Relaxed structures from a DFT study of PhSH adsorbed on bare β-Mo2N(001)

They can include metastable forms and reference structures, such as a clean host or a free molecule. Learned potentials proposed many of the starting structures, and made any amorphous part.

A slab (C6H6Mo64N32S), relaxed in r2SCAN+rVV10 with the first 48 atoms held:
109
Lattice="12.0144 0 0 0 12.0144 0 0 0 27" pbc="T T F"
Mo 3.004 0 5
Mo 9.011 0 5
Mo 0 3.004 5
Mo 6.007 3.004 5
Mo 3.004 6.007 5
Mo 9.011 6.007 5
Mo 0 9.011 5
Mo 6.007 9.011 5
N 4.505 1.502 5.111
N 10.513 1.502 5.111
N 1.502 4.505 5.111
N 7.509 4.505 5.111
N 4.505 7.509 5.111
N 10.513 7.509 5.111
N 1.502 10.513 5.111
N 7.509 10.513 5.111
Mo 0 0 5.221
Mo 6.007 0 5.221
Mo 3.004 3.004 5.221
Mo 9.011 3.004 5.221
Mo 0 6.007 5.221
Mo 6.007 6.007 5.221
Mo 3.004 9.011 5.221
Mo 9.011 9.011 5.221
Mo 1.502 1.502 6.975
Mo 7.509 1.502 6.975
Mo 4.505 4.505 6.975
Mo 10.513 4.505 6.975
Mo 1.502 7.509 6.975
Mo 7.509 7.509 6.975
Mo 4.505 10.513 6.975
Mo 10.513 10.513 6.975
N 3.004 0 7.085
N 9.011 0 7.085
N 0 3.004 7.085
N 6.007 3.004 7.085
N 3.004 6.007 7.085
N 9.011 6.007 7.085
N 0 9.011 7.085
N 6.007 9.011 7.085
Mo 4.505 1.502 7.196
Mo 10.513 1.502 7.196
Mo 1.502 4.505 7.196
Mo 7.509 4.505 7.196
Mo 4.505 7.509 7.196
Mo 10.513 7.509 7.196
Mo 1.502 10.513 7.196
Mo 7.509 10.513 7.196
Mo 9.022 8.999 8.889
N 7.518 7.507 9.032
N 1.493 1.494 9.096
N 7.504 1.502 9.076
N 4.508 4.52 9.094
N 10.521 4.508 9.083
N 1.503 7.504 9.075
N 4.485 10.516 9.063
N 10.51 10.506 9.074
Mo 5.971 0.007 9.19
Mo 2.995 3.011 9.186
Mo 9.017 3.002 9.187
Mo 0.02 5.999 9.196
Mo 6.019 6.04 9.216
Mo 3.012 8.999 9.17
Mo 5.979 8.992 9.247
Mo 11.986 11.99 9.23
Mo 9.036 0.026 9.302
Mo 0.008 3.009 9.319
Mo 6.015 3.013 9.308
Mo 2.987 5.993 9.316
Mo 9.02 6.015 9.309
Mo 0.015 9.031 9.303
Mo 3.003 12.001 9.322
N 9.008 9.018 10.878
Mo 7.539 10.501 10.936
Mo 4.5 1.518 10.987
Mo 10.509 1.516 10.974
Mo 1.511 4.501 10.991
Mo 7.519 4.496 10.966
Mo 4.545 7.564 11.043
Mo 10.437 7.552 11.031
Mo 1.511 10.509 10.991
Mo 1.522 1.483 11.081
Mo 7.514 1.532 11.056
Mo 4.495 4.46 11.08
Mo 10.507 4.511 11.065
Mo 1.439 7.465 11.062
Mo 7.39 7.508 11.08
Mo 4.631 10.459 11.103
Mo 10.579 10.547 11.13
N 6.004 0.07 11.343
N 2.955 9.02 11.285
N 0.024 0.047 11.433
N 2.982 2.996 11.395
N 9.02 3.006 11.389
N 5.979 5.921 11.382
N 12.007 5.967 11.397
S 5.546 8.897 13.088
C 7.348 8.938 13.067
C 7.939 10.284 13.073
C 8.159 7.75 13.192
C 9.647 7.888 13.191
C 10.204 9.22 13.341
C 9.405 10.379 13.256
H 7.348 11.043 13.583
H 7.734 6.891 13.704
H 10.17 7.107 13.741
H 11.207 9.307 13.743
H 9.781 11.29 13.714
H 5.273 8.957 14.442

A slab (C6H6Mo64N32S), relaxed in r2SCAN+rVV10 with the first 48 atoms held:
109
Lattice="12.0144 0 0 0 12.0144 0 0 0 27" pbc="T T F"
Mo 3.004 0 5
Mo 9.011 0 5
Mo 0 3.004 5
Mo 6.007 3.004 5
Mo 3.004 6.007 5
Mo 9.011 6.007 5
Mo 0 9.011 5
Mo 6.007 9.011 5
N 4.505 1.502 5.111
N 10.513 1.502 5.111
N 1.502 4.505 5.111
N 7.509 4.505 5.111
N 4.505 7.509 5.111
N 10.513 7.509 5.111
N 1.502 10.513 5.111
N 7.509 10.513 5.111
Mo 0 0 5.221
Mo 6.007 0 5.221
Mo 3.004 3.004 5.221
Mo 9.011 3.004 5.221
Mo 0 6.007 5.221
Mo 6.007 6.007 5.221
Mo 3.004 9.011 5.221
Mo 9.011 9.011 5.221
Mo 1.502 1.502 6.975
Mo 7.509 1.502 6.975
Mo 4.505 4.505 6.975
Mo 10.513 4.505 6.975
Mo 1.502 7.509 6.975
Mo 7.509 7.509 6.975
Mo 4.505 10.513 6.975
Mo 10.513 10.513 6.975
N 3.004 0 7.085
N 9.011 0 7.085
N 0 3.004 7.085
N 6.007 3.004 7.085
N 3.004 6.007 7.085
N 9.011 6.007 7.085
N 0 9.011 7.085
N 6.007 9.011 7.085
Mo 4.505 1.502 7.196
Mo 10.513 1.502 7.196
Mo 1.502 4.505 7.196
Mo 7.509 4.505 7.196
Mo 4.505 7.509 7.196
Mo 10.513 7.509 7.196
Mo 1.502 10.513 7.196
Mo 7.509 10.513 7.196
Mo 9.017 9.002 8.894
N 10.512 10.508 9.035
N 1.488 1.502 9.092
N 7.51 1.512 9.071
N 4.513 4.517 9.095
N 10.514 4.503 9.082
N 1.503 7.502 9.08
N 7.514 7.513 9.072
N 4.503 10.517 9.074
Mo 5.991 0.019 9.176
Mo 2.997 3.011 9.185
Mo 9.03 2.995 9.201
Mo 0.012 5.987 9.191
Mo 6.034 6.04 9.23
Mo 3.012 9.001 9.187
Mo 11.981 12.006 9.21
Mo 9.021 0.025 9.272
Mo 0.006 3.012 9.319
Mo 6.013 3.019 9.31
Mo 2.999 6 9.316
Mo 8.997 5.999 9.312
Mo 5.992 8.999 9.301
Mo 12.011 9.003 9.299
Mo 2.989 12.006 9.306
N 9.012 9.021 10.885
Mo 4.492 1.51 10.977
Mo 1.503 4.495 10.991
Mo 7.506 4.497 10.989
Mo 4.494 7.513 10.978
Mo 10.481 7.572 11.02
Mo 1.527 10.497 10.963
Mo 7.54 10.504 10.957
Mo 10.449 1.426 11.076
Mo 1.54 1.514 11.079
Mo 7.485 1.496 11.058
Mo 4.516 4.496 11.082
Mo 10.532 4.532 11.067
Mo 1.496 7.505 11.062
Mo 7.468 7.477 11.128
Mo 4.487 10.527 11.055
Mo 10.549 10.593 11.077
N 5.968 0.02 11.346
N 0.101 0.015 11.367
N 3.013 3.021 11.392
N 8.997 3.032 11.353
N 0.027 5.999 11.386
N 5.973 5.986 11.431
N 3.01 8.998 11.384
C 7.9 10.172 13.097
C 9.31 10.615 13.126
C 10.117 8.221 13.177
C 10.386 9.685 13.216
S 9.549 0.39 13.325
C 8.723 7.802 13.328
C 7.665 8.725 13.279
H 11.329 10.011 13.646
H 7.214 10.822 13.639
H 8.534 6.815 13.735
H 10.832 7.623 13.741
H 6.707 8.434 13.697
H 10.401 0.344 14.391

A slab (C6H6Mo64N32S), relaxed in r2SCAN+rVV10 with the first 48 atoms held:
109
Lattice="12.0144 0 0 0 12.0144 0 0 0 27" pbc="T T F"
Mo 3.004 0 5
Mo 9.011 0 5
Mo 0 3.004 5
Mo 6.007 3.004 5
Mo 3.004 6.007 5
Mo 9.011 6.007 5
Mo 0 9.011 5
Mo 6.007 9.011 5
N 4.505 1.502 5.111
N 10.513 1.502 5.111
N 1.502 4.505 5.111
N 7.509 4.505 5.111
N 4.505 7.509 5.111
N 10.513 7.509 5.111
N 1.502 10.513 5.111
N 7.509 10.513 5.111
Mo 0 0 5.221
Mo 6.007 0 5.221
Mo 3.004 3.004 5.221
Mo 9.011 3.004 5.221
Mo 0 6.007 5.221
Mo 6.007 6.007 5.221
Mo 3.004 9.011 5.221
Mo 9.011 9.011 5.221
Mo 1.502 1.502 6.975
Mo 7.509 1.502 6.975
Mo 4.505 4.505 6.975
Mo 10.513 4.505 6.975
Mo 1.502 7.509 6.975
Mo 7.509 7.509 6.975
Mo 4.505 10.513 6.975
Mo 10.513 10.513 6.975
N 3.004 0 7.085
N 9.011 0 7.085
N 0 3.004 7.085
N 6.007 3.004 7.085
N 3.004 6.007 7.085
N 9.011 6.007 7.085
N 0 9.011 7.085
N 6.007 9.011 7.085
Mo 4.505 1.502 7.196
Mo 10.513 1.502 7.196
Mo 1.502 4.505 7.196
Mo 7.509 4.505 7.196
Mo 4.505 7.509 7.196
Mo 10.513 7.509 7.196
Mo 1.502 10.513 7.196
Mo 7.509 10.513 7.196
Mo 9.002 9.02 8.895
N 10.513 10.508 9.035
N 1.499 1.485 9.094
N 7.501 1.504 9.076
N 4.518 4.511 9.096
N 10.515 4.502 9.073
N 1.512 7.509 9.072
N 7.513 7.515 9.072
N 4.503 10.514 9.084
Mo 5.986 0.014 9.188
Mo 3.011 2.997 9.186
Mo 9 3.012 9.185
Mo 0.018 5.99 9.175
Mo 6.041 6.034 9.232
Mo 2.997 9.031 9.209
Mo 12.001 11.979 9.221
Mo 3.006 0.001 9.323
Mo 9.007 0.007 9.292
Mo 6 3 9.315
Mo 12.006 2.989 9.305
Mo 3.021 6.012 9.307
Mo 9 5.991 9.294
Mo 0.023 9.02 9.298
Mo 6.004 9.001 9.316
N 9.026 9.02 10.886
Mo 4.493 1.502 10.99
Mo 10.491 1.536 10.965
Mo 1.509 4.491 10.977
Mo 7.51 4.496 10.979
Mo 4.502 7.504 10.989
Mo 10.508 7.546 10.95
Mo 7.564 10.484 11.017
Mo 1.516 1.54 11.08
Mo 7.504 1.495 11.058
Mo 4.5 4.515 11.083
Mo 10.538 4.499 11.053
Mo 1.53 7.465 11.054
Mo 7.502 7.46 11.128
Mo 1.421 10.432 11.074
Mo 4.525 10.521 11.069
Mo 10.556 10.587 11.081
N 0.026 5.982 11.35
N 5.993 0.024 11.381
N 0.016 0.116 11.374
N 3.022 3.017 11.392
N 8.999 3.017 11.377
N 5.99 5.979 11.43
N 3.027 8.998 11.369
C 10.278 8.02 13.09
C 10.597 9.468 13.161
C 8.143 10.072 13.174
C 8.856 7.673 13.28
C 7.837 8.641 13.311
C 9.571 10.447 13.253
S 0.283 10.006 13.468
H 10.97 7.375 13.633
H 8.645 6.686 13.678
H 6.878 8.368 13.74
H 7.483 10.734 13.735
H 9.815 11.421 13.662
H 0.721 8.915 14.146

A slab (C6H6Mo64N32S), relaxed in r2SCAN+rVV10 with the first 48 atoms held:
109
Lattice="12.0144 0 0 0 12.0144 0 0 0 27" pbc="T T F"
Mo 3.004 0 5
Mo 9.011 0 5
Mo 0 3.004 5
Mo 6.007 3.004 5
Mo 3.004 6.007 5
Mo 9.011 6.007 5
Mo 0 9.011 5
Mo 6.007 9.011 5
N 4.505 1.502 5.111
N 10.513 1.502 5.111
N 1.502 4.505 5.111
N 7.509 4.505 5.111
N 4.505 7.509 5.111
N 10.513 7.509 5.111
N 1.502 10.513 5.111
N 7.509 10.513 5.111
Mo 0 0 5.221
Mo 6.007 0 5.221
Mo 3.004 3.004 5.221
Mo 9.011 3.004 5.221
Mo 0 6.007 5.221
Mo 6.007 6.007 5.221
Mo 3.004 9.011 5.221
Mo 9.011 9.011 5.221
Mo 1.502 1.502 6.975
Mo 7.509 1.502 6.975
Mo 4.505 4.505 6.975
Mo 10.513 4.505 6.975
Mo 1.502 7.509 6.975
Mo 7.509 7.509 6.975
Mo 4.505 10.513 6.975
Mo 10.513 10.513 6.975
N 3.004 0 7.085
N 9.011 0 7.085
N 0 3.004 7.085
N 6.007 3.004 7.085
N 3.004 6.007 7.085
N 9.011 6.007 7.085
N 0 9.011 7.085
N 6.007 9.011 7.085
Mo 4.505 1.502 7.196
Mo 10.513 1.502 7.196
Mo 1.502 4.505 7.196
Mo 7.509 4.505 7.196
Mo 4.505 7.509 7.196
Mo 10.513 7.509 7.196
Mo 1.502 10.513 7.196
Mo 7.509 10.513 7.196
Mo 9.014 9.008 8.906
N 1.493 1.494 9.093
N 7.508 1.507 9.076
N 4.515 4.515 9.095
N 10.514 4.505 9.077
N 1.505 7.506 9.076
N 7.515 7.511 9.066
N 4.503 10.513 9.071
N 10.509 10.508 9.059
Mo 5.995 0.014 9.168
Mo 3.002 3.006 9.183
Mo 9.009 3.004 9.193
Mo 0.009 5.995 9.185
Mo 6.036 6.033 9.228
Mo 3.005 9.009 9.186
Mo 11.987 11.989 9.221
Mo 9.016 0.005 9.308
Mo 0 3.001 9.312
Mo 6.012 3.008 9.316
Mo 3.007 6.008 9.312
Mo 9.006 6.005 9.311
Mo 0.009 9.017 9.296
Mo 5.997 9 9.298
Mo 2.998 12.012 9.309
N 9.015 9.011 10.9
Mo 4.491 1.513 10.976
Mo 10.511 1.52 10.971
Mo 1.51 4.498 10.983
Mo 7.513 4.492 10.977
Mo 4.489 7.511 10.974
Mo 10.476 7.547 10.999
Mo 1.518 10.512 10.968
Mo 7.551 10.482 10.994
Mo 1.513 1.506 11.079
Mo 7.5 1.487 11.071
Mo 4.502 4.497 11.081
Mo 10.531 4.503 11.06
Mo 1.497 7.492 11.057
Mo 7.445 7.476 11.122
Mo 4.5 10.515 11.052
Mo 10.581 10.555 11.113
N 5.975 0.02 11.322
N 0.037 0.039 11.417
N 3.002 3.007 11.387
N 9.007 3.002 11.375
N 0.019 5.984 11.369
N 5.971 5.973 11.424
N 2.998 9.007 11.373
C 8.041 10.146 13.137
C 10.016 7.922 13.161
C 9.513 10.382 13.237
C 8.574 7.673 13.29
C 7.636 8.722 13.283
C 10.434 9.317 13.277
H 11.434 9.515 13.648
H 6.054 11.451 13.604
H 8.263 6.714 13.694
H 10.656 7.204 13.673
H 6.647 8.539 13.688
H 9.821 11.337 13.652
S 7.22 11.312 14.262

A slab (C6H6Mo64N32S), relaxed in r2SCAN+rVV10 with the first 48 atoms held:
109
Lattice="12.0144 0 0 0 12.0144 0 0 0 27" pbc="T T F"
Mo 3.004 0 5
Mo 9.011 0 5
Mo 0 3.004 5
Mo 6.007 3.004 5
Mo 3.004 6.007 5
Mo 9.011 6.007 5
Mo 0 9.011 5
Mo 6.007 9.011 5
N 4.505 1.502 5.111
N 10.513 1.502 5.111
N 1.502 4.505 5.111
N 7.509 4.505 5.111
N 4.505 7.509 5.111
N 10.513 7.509 5.111
N 1.502 10.513 5.111
N 7.509 10.513 5.111
Mo 0 0 5.221
Mo 6.007 0 5.221
Mo 3.004 3.004 5.221
Mo 9.011 3.004 5.221
Mo 0 6.007 5.221
Mo 6.007 6.007 5.221
Mo 3.004 9.011 5.221
Mo 9.011 9.011 5.221
Mo 1.502 1.502 6.975
Mo 7.509 1.502 6.975
Mo 4.505 4.505 6.975
Mo 10.513 4.505 6.975
Mo 1.502 7.509 6.975
Mo 7.509 7.509 6.975
Mo 4.505 10.513 6.975
Mo 10.513 10.513 6.975
N 3.004 0 7.085
N 9.011 0 7.085
N 0 3.004 7.085
N 6.007 3.004 7.085
N 3.004 6.007 7.085
N 9.011 6.007 7.085
N 0 9.011 7.085
N 6.007 9.011 7.085
Mo 4.505 1.502 7.196
Mo 10.513 1.502 7.196
Mo 1.502 4.505 7.196
Mo 7.509 4.505 7.196
Mo 4.505 7.509 7.196
Mo 10.513 7.509 7.196
Mo 1.502 10.513 7.196
Mo 7.509 10.513 7.196
Mo 2.986 3.015 8.887
N 4.489 4.512 9.029
N 1.502 1.508 9.075
N 7.527 1.5 9.077
N 10.51 4.508 9.078
N 1.492 7.507 9.084
N 7.507 7.495 9.092
N 4.51 10.51 9.074
N 10.521 10.52 9.094
Mo 0.026 0.024 9.229
Mo 6.033 3.027 9.216
Mo 8.994 3.016 9.193
Mo 6.003 5.974 9.214
Mo 11.998 6.012 9.195
Mo 2.997 9.012 9.187
Mo 9.021 9.004 9.185
Mo 6.047 12 9.188
Mo 9.015 0.019 9.323
Mo 11.999 2.983 9.309
Mo 2.998 5.997 9.315
Mo 9.04 6.031 9.315
Mo 6.002 9.004 9.308
Mo 12.003 9.002 9.321
Mo 2.97 11.979 9.296
Mo 4.455 1.489 10.937
N 3.013 3 10.88
Mo 10.507 1.504 10.998
H 5.828 2.911 11.027
Mo 1.581 4.461 11.04
Mo 4.497 7.524 10.966
Mo 10.504 7.509 10.995
Mo 1.502 10.495 10.975
Mo 7.513 10.506 10.989
Mo 1.452 1.462 11.129
Mo 7.395 1.575 11.125
Mo 4.615 4.522 11.076
Mo 7.462 4.453 11.087
Mo 10.559 4.547 11.064
Mo 1.505 7.498 11.067
Mo 7.522 7.55 11.077
Mo 4.493 10.484 11.054
Mo 10.488 10.534 11.08
N 9.063 2.999 11.315
N 6.013 11.946 11.338
N 0.006 6.039 11.398
N 6.036 6.101 11.379
N 2.989 9.007 11.388
N 9.031 9.018 11.393
N 11.995 11.969 11.431
C 4.158 1.776 13.089
C 4.742 3.124 13.127
S 6.57 3.184 13.236
C 2.401 4.115 13.205
C 3.888 4.266 13.234
C 2.697 1.64 13.268
C 1.864 2.773 13.348
H 4.768 1.015 13.572
H 2.341 0.713 13.707
H 4.298 5.17 13.675
H 0.867 2.663 13.759
H 1.864 4.886 13.756

A slab (C6H6Mo64N32S), relaxed in r2SCAN+rVV10 with the first 48 atoms held:
109
Lattice="12.0144 0 0 0 12.0144 0 0 0 27" pbc="T T F"
Mo 3.004 0 5
Mo 9.011 0 5
Mo 0 3.004 5
Mo 6.007 3.004 5
Mo 3.004 6.007 5
Mo 9.011 6.007 5
Mo 0 9.011 5
Mo 6.007 9.011 5
N 4.505 1.502 5.111
N 10.513 1.502 5.111
N 1.502 4.505 5.111
N 7.509 4.505 5.111
N 4.505 7.509 5.111
N 10.513 7.509 5.111
N 1.502 10.513 5.111
N 7.509 10.513 5.111
Mo 0 0 5.221
Mo 6.007 0 5.221
Mo 3.004 3.004 5.221
Mo 9.011 3.004 5.221
Mo 0 6.007 5.221
Mo 6.007 6.007 5.221
Mo 3.004 9.011 5.221
Mo 9.011 9.011 5.221
Mo 1.502 1.502 6.975
Mo 7.509 1.502 6.975
Mo 4.505 4.505 6.975
Mo 10.513 4.505 6.975
Mo 1.502 7.509 6.975
Mo 7.509 7.509 6.975
Mo 4.505 10.513 6.975
Mo 10.513 10.513 6.975
N 3.004 0 7.085
N 9.011 0 7.085
N 0 3.004 7.085
N 6.007 3.004 7.085
N 3.004 6.007 7.085
N 9.011 6.007 7.085
N 0 9.011 7.085
N 6.007 9.011 7.085
Mo 4.505 1.502 7.196
Mo 10.513 1.502 7.196
Mo 1.502 4.505 7.196
Mo 7.509 4.505 7.196
Mo 4.505 7.509 7.196
Mo 10.513 7.509 7.196
Mo 1.502 10.513 7.196
Mo 7.509 10.513 7.196
Mo 5.989 0.014 8.882
N 7.497 1.506 9.033
N 1.502 1.509 9.071
N 4.501 4.5 9.086
N 10.513 4.497 9.085
N 1.518 7.512 9.09
N 7.515 7.513 9.078
N 4.505 10.52 9.073
N 10.527 10.523 9.085
Mo 0.003 0.011 9.168
Mo 2.987 3.006 9.196
Mo 9.001 2.982 9.206
Mo 0.014 6.002 9.175
Mo 6.001 6.009 9.188
Mo 3.032 9.03 9.225
Mo 9.057 8.998 9.199
Mo 9.038 0.032 9.259
Mo 0.043 3.043 9.307
Mo 6.006 2.988 9.31
Mo 2.997 5.993 9.316
Mo 8.999 5.994 9.302
Mo 0.005 9.032 9.273
Mo 5.979 8.982 9.301
Mo 2.991 11.995 9.305
Mo 7.472 10.526 10.916
N 6.016 12.008 10.871
Mo 4.583 1.45 11.037
Mo 10.445 1.416 11.048
Mo 1.498 4.505 10.996
Mo 7.501 4.524 10.961
Mo 4.506 7.483 10.975
Mo 10.519 7.498 11.01
Mo 1.496 10.523 11.005
Mo 1.569 1.545 11.06
Mo 7.632 1.515 11.081
Mo 4.51 4.496 11.068
Mo 10.508 4.521 11.069
Mo 7.5 7.453 11.058
Mo 1.444 7.564 11.077
Mo 4.449 10.478 11.127
Mo 10.367 10.526 11.126
N 0.05 0.001 11.271
N 8.976 8.924 11.346
N 3.02 3.036 11.4
N 9.029 3.084 11.38
N 0.01 5.984 11.368
N 5.989 5.994 11.397
N 3.002 8.964 11.419
H 11.964 8.977 11.357
S 9.545 0.061 13.033
C 7.725 0.028 13.051
C 7.107 10.722 13.066
C 5.427 1.103 13.198
C 6.915 1.216 13.188
C 5.643 10.63 13.247
C 4.85 11.795 13.338
H 7.703 9.936 13.524
H 7.361 2.069 13.691
H 5.263 9.721 13.705
H 4.917 1.89 13.752
H 3.851 11.715 13.754

A slab (C6H6Mo64N32S), relaxed in r2SCAN+rVV10 with the first 48 atoms held:
109
Lattice="12.0144 0 0 0 12.0144 0 0 0 27" pbc="T T F"
Mo 3.004 0 5
Mo 9.011 0 5
Mo 0 3.004 5
Mo 6.007 3.004 5
Mo 3.004 6.007 5
Mo 9.011 6.007 5
Mo 0 9.011 5
Mo 6.007 9.011 5
N 4.505 1.502 5.111
N 10.513 1.502 5.111
N 1.502 4.505 5.111
N 7.509 4.505 5.111
N 4.505 7.509 5.111
N 10.513 7.509 5.111
N 1.502 10.513 5.111
N 7.509 10.513 5.111
Mo 0 0 5.221
Mo 6.007 0 5.221
Mo 3.004 3.004 5.221
Mo 9.011 3.004 5.221
Mo 0 6.007 5.221
Mo 6.007 6.007 5.221
Mo 3.004 9.011 5.221
Mo 9.011 9.011 5.221
Mo 1.502 1.502 6.975
Mo 7.509 1.502 6.975
Mo 4.505 4.505 6.975
Mo 10.513 4.505 6.975
Mo 1.502 7.509 6.975
Mo 7.509 7.509 6.975
Mo 4.505 10.513 6.975
Mo 10.513 10.513 6.975
N 3.004 0 7.085
N 9.011 0 7.085
N 0 3.004 7.085
N 6.007 3.004 7.085
N 3.004 6.007 7.085
N 9.011 6.007 7.085
N 0 9.011 7.085
N 6.007 9.011 7.085
Mo 4.505 1.502 7.196
Mo 10.513 1.502 7.196
Mo 1.502 4.505 7.196
Mo 7.509 4.505 7.196
Mo 4.505 7.509 7.196
Mo 10.513 7.509 7.196
Mo 1.502 10.513 7.196
Mo 7.509 10.513 7.196
Mo 2.985 3.013 8.887
N 4.497 4.51 9.034
N 4.505 10.507 9.001
N 1.503 1.507 9.073
N 7.518 1.492 9.079
N 10.5 4.501 9.085
N 1.497 7.506 9.086
N 7.504 7.505 9.089
N 10.527 10.517 9.089
Mo 6.022 11.981 9.133
Mo 0.034 0.023 9.226
Mo 8.983 2.99 9.226
Mo 6 5.986 9.211
Mo 12.003 6.011 9.194
Mo 3.026 9.04 9.195
Mo 9.024 9.001 9.181
Mo 9.014 0.008 9.311
Mo 6.033 3.038 9.257
Mo 12.004 2.989 9.309
Mo 3.003 5.993 9.308
Mo 9.052 6.045 9.309
Mo 5.987 9.023 9.325
Mo 12.009 9.001 9.316
Mo 2.998 11.978 9.322
Mo 4.489 1.515 10.909
N 3.017 2.998 10.874
Mo 10.513 1.501 10.989
Mo 1.582 4.45 11.036
Mo 4.489 7.519 10.965
Mo 10.5 7.508 10.992
Mo 1.494 10.488 10.98
Mo 7.516 10.528 10.973
Mo 1.463 1.455 11.126
Mo 7.429 1.634 11.128
Mo 4.625 4.525 11.082
Mo 7.446 4.46 11.057
Mo 10.563 4.544 11.067
Mo 1.49 7.485 11.065
Mo 7.521 7.544 11.07
Mo 10.486 10.534 11.074
Mo 4.47 10.456 11.157
N 6.025 11.973 11.232
N 9.097 3.02 11.367
N 0.003 6.037 11.401
N 6.032 6.106 11.383
N 2.966 8.982 11.361
N 9.025 9.019 11.387
N 11.999 11.97 11.426
H 4.48 10.503 12.903
S 6.531 3.11 13.023
C 4.127 1.711 13.065
C 4.716 3.039 13.065
C 2.669 1.595 13.248
C 2.404 4.08 13.195
C 3.891 4.215 13.19
C 1.853 2.743 13.336
H 4.733 0.91 13.48
H 2.308 0.667 13.682
H 4.324 5.076 13.693
H 0.856 2.645 13.752
H 1.884 4.853 13.76

A slab (C6H6Mo64N32S), relaxed in rev-vdW-DF2 with the first 48 atoms held:
109
Lattice="12.0456 0 0 0 12.0456 0 0 0 27.0702" pbc="T T F"
Mo 3.012 0 5.013
Mo 9.034 0 5.013
Mo 0 3.012 5.013
Mo 6.023 3.012 5.013
Mo 3.012 6.023 5.013
Mo 9.034 6.023 5.013
Mo 0 9.034 5.013
Mo 6.023 9.034 5.013
N 4.517 1.506 5.124
N 10.54 1.506 5.124
N 1.506 4.517 5.124
N 7.529 4.517 5.124
N 4.517 7.529 5.124
N 10.54 7.529 5.124
N 1.506 10.54 5.124
N 7.529 10.54 5.124
Mo 0 0 5.235
Mo 6.023 0 5.235
Mo 3.012 3.012 5.235
Mo 9.034 3.012 5.235
Mo 0 6.023 5.235
Mo 6.023 6.023 5.235
Mo 3.012 9.034 5.235
Mo 9.034 9.034 5.235
Mo 1.506 1.506 6.993
Mo 7.529 1.506 6.993
Mo 4.517 4.517 6.993
Mo 10.54 4.517 6.993
Mo 1.506 7.529 6.993
Mo 7.529 7.529 6.993
Mo 4.517 10.54 6.993
Mo 10.54 10.54 6.993
N 3.012 0 7.103
N 9.034 0 7.103
N 0 3.012 7.103
N 6.023 3.012 7.103
N 3.012 6.023 7.103
N 9.034 6.023 7.103
N 0 9.034 7.103
N 6.023 9.034 7.103
Mo 4.517 1.506 7.215
Mo 10.54 1.506 7.215
Mo 1.506 4.517 7.215
Mo 7.529 4.517 7.215
Mo 4.517 7.529 7.215
Mo 10.54 7.529 7.215
Mo 1.506 10.54 7.215
Mo 7.529 10.54 7.215
Mo 9.044 9.023 8.927
N 1.499 1.498 9.12
N 7.525 1.507 9.101
N 4.518 4.529 9.119
N 10.547 4.519 9.109
N 1.506 7.524 9.105
N 7.534 7.522 9.051
N 4.501 10.543 9.09
N 10.54 10.535 9.095
Mo 5.991 0.008 9.21
Mo 3.004 3.017 9.209
Mo 9.04 3.01 9.209
Mo 0.013 6.017 9.219
Mo 6.032 6.051 9.24
Mo 3.023 9.024 9.205
Mo 12.022 12.024 9.25
Mo 9.058 0.023 9.317
Mo 0.007 3.016 9.337
Mo 6.028 3.019 9.328
Mo 2.998 6.012 9.334
Mo 9.04 6.031 9.325
Mo 5.997 9.015 9.268
Mo 0.018 9.056 9.322
Mo 3.013 12.033 9.342
N 9.034 9.041 10.921
Mo 4.514 1.52 11.028
Mo 10.537 1.522 11.013
Mo 1.514 4.516 11.029
Mo 7.538 4.505 11.006
Mo 1.514 10.54 11.032
Mo 7.558 10.532 10.967
Mo 1.522 1.492 11.113
Mo 7.534 1.534 11.088
Mo 4.507 4.476 11.112
Mo 10.537 4.522 11.098
Mo 1.453 7.493 11.098
Mo 7.428 7.529 11.108
Mo 4.558 7.577 11.08
Mo 10.47 7.566 11.063
Mo 4.63 10.479 11.139
Mo 10.596 10.573 11.159
N 2.964 9.041 11.325
N 0.02 0.041 11.447
N 6.018 0.06 11.359
N 2.994 3.006 11.41
N 9.044 3.013 11.405
N 6.002 5.948 11.401
N 12.041 5.991 11.416
S 5.554 8.936 13.102
C 7.366 8.975 13.105
C 7.967 10.319 13.115
C 8.17 7.781 13.241
C 9.658 7.907 13.242
C 9.438 10.406 13.294
C 10.231 9.235 13.382
H 7.375 11.092 13.621
H 7.731 6.914 13.743
H 10.184 7.11 13.781
H 11.245 9.315 13.78
H 9.822 11.32 13.757
H 5.267 9.012 14.468
